Relaxed surfaces of WHfO4 (C2/m)

Miller indices refer to the conventional cell with roughly a = 9.7 Å, b = 6.2 Å, c = 4.8 Å, beta = 91.0°. A slab's termination, or an adsorbate's site, needn't be the most stable one. Unless it was free, the lattice is the bulk crystal's, which may come from another functional.

A (201) slab (16 Hf, 64 O and 16 W atoms), relaxed in r2SCAN:
96
Lattice="7.6571 0 0 -2.7616 11.2238 0 0 0 27.1044" pbc="T T F"
O 0.161 1.318 5.883
O 1.361 4.07 5.883
O 2.608 6.93 5.883
O 3.808 9.682 5.882
Hf 6.865 0.032 6.966
Hf 1.656 5.643 6.966
O 4.989 0.849 7.13
Hf 0.893 2.637 7.102
O -0.22 6.461 7.131
Hf 3.34 8.249 7.101
O 6.532 3.517 7.162
O 1.322 9.129 7.162
O 3.708 4.749 7.295
O -1.501 10.361 7.295
W 4.62 2.99 7.432
W 5.619 5.278 7.432
W -0.589 8.602 7.431
W 0.409 10.89 7.432
O 2.759 1.823 7.464
O 5.206 7.435 7.461
O -0.046 1.3 8.616
O 1.235 4.233 8.617
O 2.403 6.912 8.616
O 3.682 9.845 8.616
O 4.667 2.882 9.316
O 5.728 5.316 9.316
O -0.543 8.494 9.316
O 0.519 10.927 9.316
Hf 3.613 1.45 10.369
Hf -1.596 7.062 10.37
O 5.652 0.561 10.514
W -0.072 1.093 10.487
O 1.787 2.246 10.511
W 1.369 4.395 10.487
O 0.444 6.173 10.514
W 2.376 6.705 10.487
O 4.235 7.858 10.51
W 3.816 10.006 10.487
O 3.296 4.928 10.577
O -1.913 10.54 10.576
O -0.499 3.244 10.858
O 1.949 8.856 10.857
Hf 5.311 4.049 11.019
Hf 0.102 9.661 11.019
O 3.219 0.174 11.94
O 4.28 2.606 11.94
O 5.668 5.786 11.94
O -0.929 8.219 11.941
O -0.061 1.16 12.519
O 1.327 4.34 12.519
O 2.388 6.772 12.519
O 3.774 9.952 12.519
Hf 0.296 2.897 13.44
Hf 2.743 8.509 13.441
O 6.106 3.702 13.601
O 0.897 9.315 13.602
O 5.164 0.774 13.945
O 2.311 2.018 13.882
O 3.82 4.7 13.948
O -0.046 6.386 13.945
O 4.758 7.63 13.883
O -1.39 10.312 13.949
W 3.231 0.242 13.972
W 4.238 2.552 13.972
W 5.679 5.854 13.972
W -0.971 8.164 13.972
Hf 1.994 5.496 14.09
Hf 4.441 11.108 14.089
O -0.121 1.631 15.143
O 0.94 4.064 15.143
O 2.326 7.243 15.143
O 3.388 9.676 15.144
O 3.204 0.034 15.843
O 4.372 2.713 15.843
O 5.653 5.646 15.843
O -0.837 8.325 15.843
W -0.011 1.668 17.027
W 0.987 3.956 17.027
O 2.848 5.123 16.995
W 2.437 7.28 17.027
W 3.435 9.569 17.028
O -2.361 10.735 16.998
O 1.899 2.197 17.164
O 4.347 7.809 17.165
O 5.827 0.486 17.328
O 6.732 3.429 17.297
O 0.618 6.097 17.329
O 1.523 9.041 17.297
Hf 4.715 4.309 17.358
Hf -0.495 9.921 17.359
Hf 3.951 1.303 17.493
Hf -1.258 6.915 17.494
O 2.999 0.016 18.576
O 4.246 2.876 18.576
O 5.446 5.628 18.576
O -0.962 8.488 18.577

A (201) slab (32 Hf, 128 O and 32 W atoms), relaxed in r2SCAN:
192
Lattice="11.5586 0 0 3.6589 14.8706 0 0 0 27.1044" pbc="T T F"
O 0.947 0.015 7.174
O 10.026 1.909 7.175
O 7.641 3.732 7.174
O 5.162 5.628 7.174
O 2.777 7.45 7.175
O 11.856 9.345 7.175
O 9.471 11.168 7.175
O 6.991 13.063 7.174
Hf 11.485 1.249 8.256
Hf 6.621 4.967 8.256
Hf 13.315 8.685 8.257
Hf 8.451 12.402 8.257
Hf 8.747 2.708 8.393
O 1.169 2.875 8.418
Hf 3.882 6.425 8.394
O 7.864 6.593 8.418
Hf 10.577 10.143 8.394
O 2.999 10.311 8.418
Hf 5.712 13.861 8.393
O 9.693 14.028 8.418
O 3.39 0.74 8.451
O 10.084 4.457 8.451
O 5.22 8.175 8.451
O 11.914 11.893 8.452
O 5.261 3.187 8.586
O 11.955 6.905 8.586
O 7.09 10.622 8.586
O 13.784 14.34 8.588
W 5.317 1.207 8.723
W 3.334 2.722 8.723
W 12.011 4.924 8.723
W 10.029 6.44 8.723
W 7.147 8.642 8.723
W 5.164 10.157 8.723
W 13.841 12.36 8.723
W 11.858 13.875 8.723
O 7.512 1.09 8.76
O 2.647 4.808 8.759
O 9.341 8.526 8.759
O 4.476 12.244 8.759
O 0.98 0.221 9.907
O 10.217 1.995 9.907
O 7.673 3.939 9.907
O 5.352 5.712 9.907
O 2.809 7.657 9.907
O 12.046 9.43 9.907
O 9.503 11.374 9.907
O 7.182 13.148 9.907
O 5.326 1.087 10.607
O 3.217 2.699 10.607
O 12.021 4.805 10.607
O 9.911 6.417 10.607
O 7.156 8.522 10.607
O 5.046 10.135 10.607
O 13.849 12.24 10.607
O 11.741 13.852 10.607
Hf 6.945 0.35 11.659
Hf 2.081 4.067 11.659
Hf 8.775 7.785 11.659
Hf 3.91 11.503 11.659
W 0.783 0.295 11.778
W 10.34 1.826 11.778
O 8.154 1.933 11.801
O 0.729 2.299 11.807
W 7.477 4.013 11.778
W 5.476 5.543 11.778
O 3.29 5.65 11.801
O 7.423 6.017 11.806
W 2.613 7.731 11.778
W 12.17 9.26 11.778
O 9.984 9.368 11.801
O 2.559 9.735 11.807
W 9.307 11.448 11.778
W 7.305 12.978 11.778
O 5.119 13.085 11.801
O 9.253 13.452 11.807
O 5.533 3.543 11.866
O 12.227 7.26 11.866
O 7.362 10.978 11.866
O 14.056 14.696 11.866
O 9.668 3.913 12.148
O 4.804 7.631 12.149
O 2.974 0.195 12.151
O 11.498 11.348 12.151
Hf 4.198 1.797 12.31
Hf 10.892 5.514 12.31
Hf 6.027 9.232 12.309
Hf 12.721 12.95 12.31
O 5.801 1.036 13.23
O 3.044 3.143 13.23
O 12.494 4.754 13.23
O 9.737 6.861 13.23
O 7.629 8.471 13.23
O 4.873 10.578 13.23
O 14.324 12.19 13.231
O 11.567 14.297 13.23
O 0.845 0.266 13.809
O 10.296 1.878 13.81
O 7.54 3.984 13.809
O 5.431 5.595 13.809
O 2.675 7.702 13.81
O 12.125 9.312 13.81
O 9.368 11.419 13.81
O 7.261 13.029 13.81
Hf 9.141 3.223 14.731
Hf 4.277 6.941 14.73
Hf 10.971 10.659 14.729
Hf 6.106 14.377 14.73
O 3.671 1.107 14.89
O 10.365 4.825 14.89
O 5.5 8.542 14.891
O 12.195 12.26 14.89
O 7.807 1.478 15.174
O 1.052 2.721 15.233
O 5.185 3.088 15.239
O 2.942 5.195 15.174
O 7.746 6.439 15.233
O 11.879 6.806 15.239
O 9.636 8.913 15.174
O 2.881 10.156 15.233
O 7.015 10.523 15.239
O 4.772 12.63 15.174
O 9.575 13.874 15.234
O 13.709 14.241 15.239
W 5.862 1.007 15.262
W 2.999 3.195 15.262
W 12.556 4.725 15.262
W 9.693 6.913 15.262
W 7.691 8.443 15.262
W 4.829 10.63 15.262
W 14.386 12.16 15.262
W 11.523 14.348 15.262
Hf 11.259 0.953 15.38
Hf 6.394 4.67 15.38
Hf 13.088 8.388 15.381
Hf 8.224 12.106 15.381
O 1.319 0.215 16.433
O 10.122 2.321 16.434
O 8.013 3.933 16.434
O 5.258 6.038 16.433
O 3.149 7.651 16.433
O 11.952 9.757 16.433
O 9.843 11.368 16.433
O 7.087 13.475 16.433
O 5.666 1.082 17.133
O 3.123 3.026 17.133
O 12.36 4.799 17.133
O 9.817 6.743 17.133
O 7.496 8.517 17.133
O 4.952 10.461 17.133
O 14.189 12.234 17.133
O 11.646 14.179 17.133
W 1.328 0.097 18.316
O 10.693 0.212 18.282
W 10.005 2.299 18.318
W 8.022 3.814 18.318
O 5.828 3.93 18.282
W 5.141 6.016 18.317
W 3.158 7.531 18.317
O 12.522 7.648 18.28
W 11.835 9.734 18.317
W 9.852 11.249 18.317
O 7.658 11.365 18.279
W 6.969 13.452 18.316
O 8.079 1.834 18.455
O 3.214 5.551 18.455
O 9.908 9.269 18.453
O 5.044 12.986 18.453
O 3.255 0.563 18.588
O 0.612 2.145 18.622
Hf 4.592 2.312 18.646
O 9.949 4.281 18.589
O 7.305 5.863 18.622
Hf 11.286 6.03 18.646
O 5.085 7.998 18.589
O 2.441 9.58 18.622
Hf 6.422 9.748 18.646
O 11.779 11.716 18.589
O 9.135 13.298 18.622
Hf 13.116 13.466 18.647
Hf 6.719 0.053 18.784
Hf 1.854 3.771 18.784
Hf 8.548 7.489 18.784
Hf 3.684 11.207 18.783
O 5.698 1.288 19.865
O 3.313 3.11 19.866
O 12.392 5.006 19.865
O 10.008 6.828 19.865
O 7.528 8.724 19.865
O 5.143 10.546 19.865
O 14.222 12.441 19.865
O 11.837 14.263 19.866
